Relaxed structures from a DFT study of these cases:
- solid Pr(C5HMe4)3 (C5HMe4 has SMILES Cc1c(C)c(C)[cH-]c1C); molecular crystal, 2 formula units per primitive cell
- gaseous Pr(C5HMe4)3 (C5HMe4 has SMILES Cc1c(C)c(C)[cH-]c1C); 2 formula units per primitive cell

They can include metastable forms, forms that only their symmetry keeps from distorting, and reference structures, such as a clean host or a free molecule. Many lattices were held, and may come from another functional.

The crystal (PrC27H39), relaxed in rev-vdW-DF2 with the lattice free:
{"group": "R-3", "cell": {"a": 15.584, "c": 16.419}, "sites": [["C", "18f", 0.0022, 0.8247, 0.2487], ["C", "18f", 0.0091, 0.2355, 0.1512], ["C", "18f", 0.0091, 0.2366, 0.3455], ["C", "18f", 0.0265, 0.1864, 0.5934], ["C", "18f", 0.0274, 0.1842, 0.9091], ["C", "18f", 0.0502, 0.8517, 0.7943], ["C", "18f", 0.0508, 0.8517, 0.7077], ["C", "18f", 0.0541, 0.1832, 0.6807], ["C", "18f", 0.0544, 0.1827, 0.8215], ["H", "18f", 0.0085, 0.2157, 0.4097], ["H", "18f", 0.0198, 0.1204, 0.9448], ["H", "18f", 0.0201, 0.7118, 0.6559], ["H", "18f", 0.0272, 0.6327, 0.5309], ["H", "18f", 0.0282, 0.2138, 0.0931], ["H", "18f", 0.0415, 0.4535, 0.8464], ["H", "18f", 0.0431, 0.816, 0.0854], ["H", "18f", 0.0451, 0.1415, 0.5528], ["H", "18f", 0.0532, 0.8405, 0.4131], ["H", "18f", 0.0534, 0.4737, 0.9926], ["H", "18f", 0.0662, 0.2628, 0.5688], ["H", "18f", 0.0765, 0.8346, 0.2479], ["H", "18f", 0.0819, 0.5006, 0.6065], ["Pr", "6c", 0, 0, 0.248]]}

A free molecule (27 C, 39 H and 1 Pr atoms), relaxed in rev-vdW-DF2:
67
pbc="F F F"
H 0.631 -2.543 3.187
H -1.033 -3.148 3.323
H -0.195 -3.23 1.77
H -0.027 2.74 3.084
H -0.989 3.149 1.645
H -1.789 2.925 3.204
H 2.874 -2.361 -1.786
H 3.886 -2.608 -0.348
H 2.16 -2.977 -0.278
H 2.216 2.923 -1.889
H 1.365 3.402 -0.403
H 3.13 3.465 -0.467
H -2.518 -3.021 -1.246
H -1.719 -3.353 -2.797
H -0.773 -3.362 -1.305
H -3.175 2.262 -1.349
H -1.567 3.017 -1.429
H -2.475 2.72 -2.915
H -2.692 -2.936 1.085
H -3.784 -2.184 2.26
H -3.816 -1.659 0.57
H -4.215 1.276 2.193
H -3.335 2.226 0.985
H -4.108 0.693 0.525
H 2.711 -2.242 2.16
H 4.12 -1.198 2.405
H 2.59 -0.81 3.205
H 3.69 2.263 2.338
H 2.069 2.92 2.059
H 2.297 1.542 3.159
H 0.945 -2.565 -3.094
H 0.31 -1.808 -4.564
H 1.665 -1.06 -3.707
H -0.121 1.652 -4.632
H 0.302 2.597 -3.195
H 1.372 1.292 -3.753
H 0.648 0.145 3.273
H 2.491 0.267 -2.209
H -3.139 -0.412 -1.065
C -0.335 -2.598 2.667
C -0.975 2.537 2.567
C 2.896 -2.261 -0.692
C 2.256 2.874 -0.793
C -1.601 -2.843 -1.825
C -2.24 2.292 -1.925
C -3.144 -1.977 1.382
C -3.539 1.198 1.32
C 3.023 -1.192 2.268
C 2.627 1.983 2.206
C 0.714 -1.593 -3.557
C 0.319 1.582 -3.619
C -0.29 0.017 2.736
C 2.496 0.289 -1.121
C -2.206 -0.306 -1.615
C -0.858 -1.225 2.349
C -1.144 1.067 2.305
C 2.641 -0.841 -0.272
C 2.356 1.451 -0.317
C -1.355 -1.372 -2.01
C -1.64 0.92 -2.054
C -2.109 -0.946 1.715
C -2.284 0.465 1.688
C 2.644 -0.367 1.076
C 2.468 1.045 1.049
C -0.272 -0.804 -2.75
C -0.447 0.607 -2.777
Pr 0 0 0
